Relaxed structures: I4/mmm Ca2ZnN2(001) on Fd-3m Gd2Ti2O7(100)

4 cells of Ca2ZnN2(001) on 1 of Gd2Ti2O7(100), with [100] along [011]; the film is strained by +0.5% and +0.5% in the plane and −0.2% along its normal. The learned potential PET-MAD placed the film on the substrate, for up to three pairs of terminations. DFT then relaxed up to 6 Å on each side of the interface, with the rest of the substrate held and the rest of the film rigid, and the same atoms of each slab alone.

The interface (32 Ca, 16 Gd, 32 N, 56 O, 16 Ti and 16 Zn atoms), relaxed in r2SCAN+rVV10:
168
Lattice="7.1646 0 0 0 7.1646 0 0 0 60.48" pbc="T T F"
O 5.513 2.291 7.558
Gd 5.752 0.437 8.81
Ti 5.379 3.554 8.812
O 6.356 5.143 9.294
O 3.74 3.996 9.412
O 3.885 0.129 9.711
O 1.278 2.473 9.837
O 5.597 2.273 10.086
O 0.008 0.127 10.442
Gd 3.258 2.054 10.675
Ti 0.162 1.99 11.117
Ti 7.054 5.514 11.067
Gd 3.554 5.621 11.072
O 0 3.735 11.969
O 1.519 5.792 12.039
O 5.591 5.749 12.101
O 3.566 3.656 12.227
O 1.574 1.573 12.296
O 5.838 1.506 12.451
O 3.573 7.155 12.845
Ti 5.386 0.123 13.54
Gd 5.361 3.546 13.498
Ti 1.835 0.036 13.562
Gd 1.836 3.604 13.561
O 0 0 14.327
O 2.122 1.461 14.794
O 5.043 1.461 14.794
O 0 3.582 14.794
O 2.122 5.704 14.794
O 5.043 5.704 14.794
O 3.582 3.582 15.262
Gd 0 1.791 16.061
Ti 3.582 1.791 16.061
Gd 0 5.373 16.061
Ti 3.582 5.373 16.061
O 3.582 0 16.86
O 0 0 17.327
O 2.122 2.122 17.327
O 5.043 2.122 17.327
O 2.122 5.043 17.327
O 5.043 5.043 17.327
O 0 3.582 17.795
Gd 1.791 0 18.594
Gd 5.373 0 18.594
Ti 1.791 3.582 18.594
Ti 5.373 3.582 18.594
O 3.582 3.582 19.393
O 3.582 0 19.86
O 1.461 2.122 19.86
O 5.704 2.122 19.86
O 1.461 5.043 19.86
O 5.704 5.043 19.86
O 0 0 20.328
Ti 0 1.791 21.127
Gd 3.582 1.791 21.127
Ti 0 5.373 21.127
Gd 3.582 5.373 21.127
O 0 3.582 21.926
O 1.461 1.461 22.393
O 5.704 1.461 22.393
O 3.582 3.582 22.393
O 1.461 5.704 22.393
O 5.704 5.704 22.393
O 3.582 0 22.861
Gd 5.405 3.553 23.632
Ti 5.362 7.134 23.609
Gd 1.803 3.537 23.695
Ti 1.807 7.049 23.696
O 7.138 0.067 24.353
O 0.015 3.507 24.886
O 2.052 5.692 24.926
O 5.078 5.669 24.852
O 5.055 1.507 24.988
O 1.991 1.431 25.137
O 3.483 3.552 25.388
Gd 7.143 5.49 25.924
Ti 3.563 1.633 26.115
Gd 7.036 1.705 26.187
Ti 4.045 5.058 26.4
O 3.663 7.021 26.645
O 5.546 4.318 27.012
O 6.954 7.058 27.458
O 3.519 2.19 27.886
O 0.992 4.829 27.872
O 0.957 2.104 28.07
Gd 1.958 6.929 28.198
O 3.445 5.04 28.291
Ti 2.128 3.513 28.529
Ca 6.27 5.202 29.097
Ca 0.033 1.614 30.08
Ca 3.982 1.667 30.118
N 2.095 3.405 30.348
N 2.054 0.024 30.393
N 5.535 3.42 30.523
Ca 3.703 5.305 30.524
N 5.469 7.024 30.484
Zn 1.903 3.436 32.177
Zn 1.929 7.138 32.209
Zn 5.623 3.483 32.306
Zn 5.596 7.029 32.277
N 1.967 3.484 33.976
N 1.97 7.068 34.024
N 5.565 3.495 34.123
N 5.571 7.066 34.099
Ca 3.79 1.689 34.249
Ca 0.176 5.285 34.245
Ca 0.163 1.687 34.281
Ca 3.785 5.281 34.284
Ca 1.977 3.486 36.438
Ca 5.56 3.486 36.438
Ca 1.977 7.069 36.438
Ca 5.56 7.069 36.438
N 0.186 1.695 36.648
N 3.769 1.695 36.648
N 0.186 5.278 36.648
N 3.769 5.278 36.648
Zn 0.186 1.695 38.474
Zn 3.769 1.695 38.474
Zn 0.186 5.277 38.474
Zn 3.769 5.277 38.474
N 0.186 1.695 40.3
N 3.769 1.695 40.3
N 0.186 5.278 40.3
N 3.769 5.278 40.3
Ca 1.978 3.486 40.509
Ca 5.56 3.486 40.509
Ca 1.978 7.069 40.509
Ca 5.56 7.069 40.509
Ca 0.186 1.695 42.691
Ca 3.769 1.695 42.691
Ca 0.186 5.278 42.691
Ca 3.769 5.278 42.691
N 1.977 3.486 42.9
N 5.56 3.486 42.9
N 1.977 7.069 42.9
N 5.56 7.069 42.9
Zn 1.978 3.486 44.726
Zn 5.56 3.486 44.726
Zn 1.978 7.069 44.726
Zn 5.56 7.069 44.726
N 1.978 3.486 46.552
N 5.56 3.486 46.552
N 1.978 7.069 46.552
N 5.56 7.069 46.552
Ca 0.186 1.695 46.761
Ca 3.769 1.695 46.761
Ca 0.186 5.278 46.761
Ca 3.769 5.278 46.761
Ca 1.978 3.486 48.923
Ca 5.56 3.486 48.923
Ca 1.978 7.068 48.923
Ca 5.56 7.068 48.923
N 0.189 1.693 49.123
N 3.771 1.693 49.123
N 0.189 5.275 49.123
N 3.771 5.275 49.123
Zn 0.188 1.697 50.943
Zn 3.77 1.697 50.943
Zn 0.188 5.279 50.943
Zn 3.77 5.279 50.943
N 0.185 1.698 52.769
N 3.767 1.698 52.769
N 0.185 5.28 52.769
N 3.767 5.28 52.769
Ca 1.979 3.488 53.005
Ca 5.561 3.488 53.005
Ca 1.979 7.07 53.005
Ca 5.561 7.07 53.005

The strained slab of I4/mmm Ca2ZnN2(001) alone (32 Ca, 32 N and 16 Zn atoms), relaxed in r2SCAN+rVV10:
80
Lattice="7.1646 0 0 0 7.1646 0 0 0 35.84" pbc="T T F"
Ca 0.18 1.698 6.53
Ca 3.762 1.698 6.53
Ca 0.18 5.281 6.53
Ca 3.763 5.28 6.53
N 1.969 3.491 6.736
N 5.552 3.491 6.736
N 1.969 7.073 6.736
N 5.552 7.073 6.736
Zn 1.974 3.489 8.561
Zn 5.556 3.489 8.561
Zn 1.974 7.071 8.561
Zn 5.556 7.071 8.561
N 1.978 3.487 10.381
N 5.56 3.487 10.381
N 1.978 7.069 10.381
N 5.56 7.069 10.381
Ca 0.186 1.696 10.594
Ca 3.768 1.696 10.594
Ca 0.186 5.278 10.594
Ca 3.769 5.279 10.594
Ca 1.978 3.487 12.76
Ca 5.56 3.487 12.76
Ca 1.978 7.07 12.76
Ca 5.56 7.07 12.76
N 0.187 1.696 12.969
N 3.769 1.696 12.969
N 0.187 5.278 12.969
N 3.769 5.278 12.969
Zn 0.187 1.696 14.795
Zn 3.769 1.696 14.795
Zn 0.187 5.278 14.795
Zn 3.769 5.278 14.795
N 0.187 1.696 16.621
N 3.769 1.696 16.621
N 0.187 5.278 16.621
N 3.769 5.278 16.621
Ca 1.978 3.487 16.83
Ca 5.561 3.487 16.83
Ca 1.978 7.07 16.83
Ca 5.561 7.07 16.83
Ca 0.187 1.696 19.012
Ca 3.769 1.696 19.012
Ca 0.187 5.278 19.012
Ca 3.769 5.278 19.012
N 1.978 3.487 19.221
N 5.56 3.487 19.221
N 1.978 7.07 19.221
N 5.56 7.07 19.221
Zn 1.978 3.487 21.047
Zn 5.561 3.487 21.047
Zn 1.978 7.07 21.047
Zn 5.561 7.07 21.047
N 1.978 3.487 22.873
N 5.56 3.487 22.873
N 1.978 7.07 22.873
N 5.56 7.07 22.873
Ca 0.187 1.696 23.083
Ca 3.769 1.696 23.083
Ca 0.187 5.278 23.083
Ca 3.769 5.278 23.083
Ca 1.978 3.486 25.244
Ca 5.561 3.486 25.244
Ca 1.978 7.069 25.244
Ca 5.561 7.069 25.244
N 0.19 1.694 25.445
N 3.772 1.694 25.445
N 0.19 5.276 25.445
N 3.772 5.276 25.445
Zn 0.189 1.698 27.264
Zn 3.771 1.698 27.264
Zn 0.189 5.28 27.264
Zn 3.771 5.28 27.264
N 0.185 1.699 29.091
N 3.768 1.699 29.091
N 0.185 5.281 29.091
N 3.768 5.281 29.091
Ca 1.98 3.489 29.326
Ca 5.562 3.489 29.326
Ca 1.98 7.071 29.326
Ca 5.562 7.071 29.326

The interface (32 Ca, 16 Gd, 32 N, 56 O, 16 Ti and 16 Zn atoms), relaxed in r2SCAN+rVV10:
168
Lattice="7.1646 0 0 0 7.1646 0 0 0 60.48" pbc="T T F"
O 5.03 2.014 6.699
O 5.033 5.145 6.695
Ti 4.949 3.58 7.603
Gd 5.477 7.16 7.613
O 3.422 3.583 8.731
O 3.854 -0.001 8.945
O 5.863 2.287 9.014
O 5.864 4.877 9.012
O 7.136 7.164 9.442
Gd 3.678 1.801 10.108
Gd 3.675 5.367 10.11
Ti 6.974 1.732 10.289
Ti 6.972 5.425 10.292
O 0.037 3.582 11.067
O 1.577 1.48 11.23
O 1.576 5.686 11.23
O 5.633 1.466 11.476
O 3.62 3.581 11.474
O 5.631 5.698 11.476
O 3.606 7.163 11.988
Ti 1.885 0 12.578
Gd 1.781 3.582 12.6
Gd 5.349 3.583 12.719
Ti 5.394 0 12.82
O 0 0 13.467
O 2.122 1.461 13.935
O 5.043 1.461 13.935
O 0 3.582 13.935
O 2.122 5.704 13.935
O 5.043 5.704 13.935
O 3.582 3.582 14.403
Gd 0 1.791 15.202
Ti 3.582 1.791 15.202
Gd 0 5.373 15.202
Ti 3.582 5.373 15.202
O 3.582 0 16.001
O 0 0 16.468
O 2.122 2.122 16.468
O 5.043 2.122 16.468
O 2.122 5.043 16.468
O 5.043 5.043 16.468
O 0 3.582 16.936
Gd 1.791 0 17.735
Gd 5.373 0 17.735
Ti 1.791 3.582 17.735
Ti 5.373 3.582 17.735
O 3.582 3.582 18.534
O 3.582 0 19.001
O 1.461 2.122 19.001
O 5.704 2.122 19.001
O 1.461 5.043 19.001
O 5.704 5.043 19.001
O 0 0 19.469
Ti 0 1.791 20.268
Gd 3.582 1.791 20.268
Ti 0 5.373 20.268
Gd 3.582 5.373 20.268
O 0 3.582 21.067
O 1.461 1.461 21.534
O 5.704 1.461 21.534
O 3.582 3.582 21.534
O 1.461 5.704 21.534
O 5.704 5.704 21.534
O 3.582 0 22.002
Ti 1.758 0.001 22.689
Ti 5.408 0.028 22.814
Gd 1.769 3.616 22.769
Gd 5.38 3.566 22.858
O 0.014 0.011 23.498
O 2.07 1.481 24.01
O 0.036 3.625 24.035
O 2.024 5.71 24.142
O 5.177 1.518 24.227
O 5.136 5.705 24.244
O 3.608 3.607 24.398
Ti 3.445 1.766 25.156
Ti 3.475 5.439 25.241
Gd 7.151 5.507 25.307
Gd 0.174 1.823 25.393
O 3.613 0.057 26.026
O 2.35 2.293 26.484
O 0.423 0.029 26.603
O 0.008 3.698 26.712
O 2.888 4.817 26.794
Ti 1.507 3.699 27.784
Gd 2.116 0.111 27.982
O 1.299 5.262 28.703
O 1.408 2.167 28.763
N 2.905 0.115 30.823
Ca 4.736 5.466 30.834
Ca 4.733 1.946 30.855
Ca 1.097 1.977 30.929
Ca 1.088 5.43 30.896
N 6.436 0.124 31.191
N 2.982 3.71 31.239
N 6.446 3.703 31.185
Zn 2.941 0.117 32.713
Zn 6.482 0.128 32.99
Zn 2.976 3.72 33.028
Zn 6.466 3.715 32.986
N 2.938 0.134 34.562
N 6.523 0.135 34.814
N 2.937 3.718 34.844
N 6.519 3.718 34.802
Ca 1.145 1.927 34.955
Ca 4.728 1.923 34.96
Ca 1.144 5.507 34.955
Ca 4.728 5.511 34.961
Ca 2.938 0.135 37.144
Ca 6.52 0.135 37.144
Ca 2.938 3.717 37.144
Ca 6.52 3.717 37.144
N 1.146 1.926 37.353
N 4.729 1.926 37.353
N 1.146 5.509 37.353
N 4.729 5.509 37.353
Zn 1.147 1.926 39.179
Zn 4.729 1.926 39.179
Zn 1.147 5.508 39.179
Zn 4.729 5.508 39.179
N 1.147 1.926 41.006
N 4.729 1.926 41.006
N 1.147 5.509 41.006
N 4.729 5.509 41.006
Ca 2.938 0.135 41.215
Ca 6.52 0.135 41.215
Ca 2.938 3.717 41.215
Ca 6.52 3.717 41.215
Ca 1.146 1.926 43.397
Ca 4.729 1.926 43.397
Ca 1.146 5.509 43.397
Ca 4.729 5.509 43.397
N 2.938 0.135 43.606
N 6.52 0.135 43.606
N 2.938 3.717 43.606
N 6.52 3.717 43.606
Zn 2.938 0.135 45.432
Zn 6.52 0.135 45.432
Zn 2.938 3.717 45.432
Zn 6.52 3.717 45.432
N 2.938 0.135 47.258
N 6.52 0.135 47.258
N 2.938 3.717 47.258
N 6.52 3.717 47.258
Ca 1.147 1.926 47.467
Ca 4.729 1.926 47.467
Ca 1.147 5.509 47.467
Ca 4.729 5.509 47.467
Ca 2.938 0.134 49.629
Ca 6.52 0.134 49.629
Ca 2.938 3.717 49.629
Ca 6.52 3.717 49.629
N 1.149 1.924 49.829
N 4.731 1.924 49.829
N 1.149 5.507 49.829
N 4.731 5.507 49.829
Zn 1.148 1.928 51.648
Zn 4.73 1.928 51.648
Zn 1.148 5.511 51.648
Zn 4.73 5.511 51.648
N 1.145 1.929 53.475
N 4.727 1.929 53.475
N 1.145 5.511 53.475
N 4.727 5.511 53.475
Ca 2.939 0.137 53.711
Ca 6.522 0.137 53.711
Ca 2.939 3.719 53.711
Ca 6.522 3.719 53.711
